Relaxed structures: In0.1875Ga0.8125Sb/In0.25Ga0.75As0.3125Sb0.6875 on InAs(001)

Each layer is strained to the substrate's lattice, and an alloy is one quasirandom cell.

A superlattice of the two layers (As6Ga37In11Sb42), relaxed in r2SCAN:
96
Lattice="8.6069 0 0 0 8.6069 0 0 0 37.035" pbc="T T T"
Ga 8.605 4.3 0.849
In 0.012 0.006 0.873
Ga 4.259 0.025 0.857
Ga 4.295 4.288 0.872
Sb 6.335 0.012 2.449
Sb 2.158 4.298 2.404
Sb 6.437 4.296 2.388
Sb 2.243 0.01 2.509
Ga 6.384 6.443 3.937
Ga 2.193 2.18 3.984
Ga 6.389 2.169 3.955
Ga 2.199 6.431 3.967
Sb 8.589 2.155 5.388
Sb 8.588 6.457 5.369
Sb 4.3 2.168 5.581
Sb 4.3 6.442 5.573
Ga 4.301 0 7.116
Ga 4.302 4.306 7.115
In 8.594 4.311 7.11
In 8.598 8.604 7.107
Sb 2.232 0 8.744
Sb 2.246 4.307 8.726
Sb 6.348 4.307 8.734
Sb 6.364 0 8.752
Ga 2.199 2.165 10.254
Ga 6.399 2.166 10.26
Ga 2.2 6.445 10.257
Ga 6.398 6.443 10.262
Sb 8.604 2.236 11.707
Sb 8.604 6.373 11.706
Sb 4.299 2.145 11.85
Sb 4.298 6.464 11.853
In 8.598 0 13.343
Ga 0.003 4.305 13.334
Ga 4.307 0.001 13.389
Ga 4.298 4.304 13.353
Sb 2.161 4.305 14.883
Sb 6.445 4.306 14.867
Sb 6.376 0 14.997
Sb 2.228 8.606 14.974
Ga 2.189 2.173 16.446
Ga 6.426 2.196 16.451
Ga 2.189 6.434 16.453
Ga 6.425 6.414 16.458
Sb 0.007 2.221 17.907
Sb 0.009 6.387 17.923
Sb 4.307 2.166 18.026
Sb 4.304 6.442 18.038
Ga 0.046 4.294 19.497
Ga 4.353 0.006 19.574
In 8.551 0.008 19.577
Ga 4.295 4.298 19.563
As 6.358 0.006 21.005
Sb 6.491 4.298 20.995
Sb 2.152 4.287 21.108
Sb 2.237 0.019 21.17
In 6.45 2.049 22.64
Ga 2.16 6.443 22.627
In 6.464 6.558 22.62
Ga 2.176 2.167 22.701
Sb 4.205 6.479 24.228
Sb 0.094 2.112 24.299
Sb 4.231 2.126 24.321
Sb 0.118 6.492 24.26
Ga 4.279 4.346 25.724
Ga 0.052 4.316 25.758
Ga 4.173 8.558 25.839
Ga 0.17 8.589 25.869
Sb 6.441 4.402 27.192
Sb 6.46 8.502 27.205
Sb 2.196 4.307 27.311
As 2.188 8.581 27.337
Ga 2.262 2.043 28.721
In 6.34 2.152 28.79
Ga 6.439 6.449 28.836
Ga 2.178 6.538 28.779
As 0.025 6.416 30.108
Sb 0.116 2.203 30.209
As 4.282 6.492 30.18
As 4.179 2.102 30.276
Ga 4.227 4.327 31.487
Ga 0.09 4.438 31.579
Ga 4.301 8.572 31.643
In 8.558 8.49 31.73
Sb 6.432 4.325 32.91
As 6.312 8.585 33.074
Sb 2.194 4.356 33.181
Sb 2.241 8.57 33.32
In 6.414 2.111 34.597
In 6.382 6.494 34.645
Ga 2.179 2.196 34.729
Ga 2.214 6.42 34.82
Sb 0.049 2.229 36.254
Sb 0.041 6.38 36.274
Sb 4.242 2.168 36.35
Sb 4.255 6.45 36.43
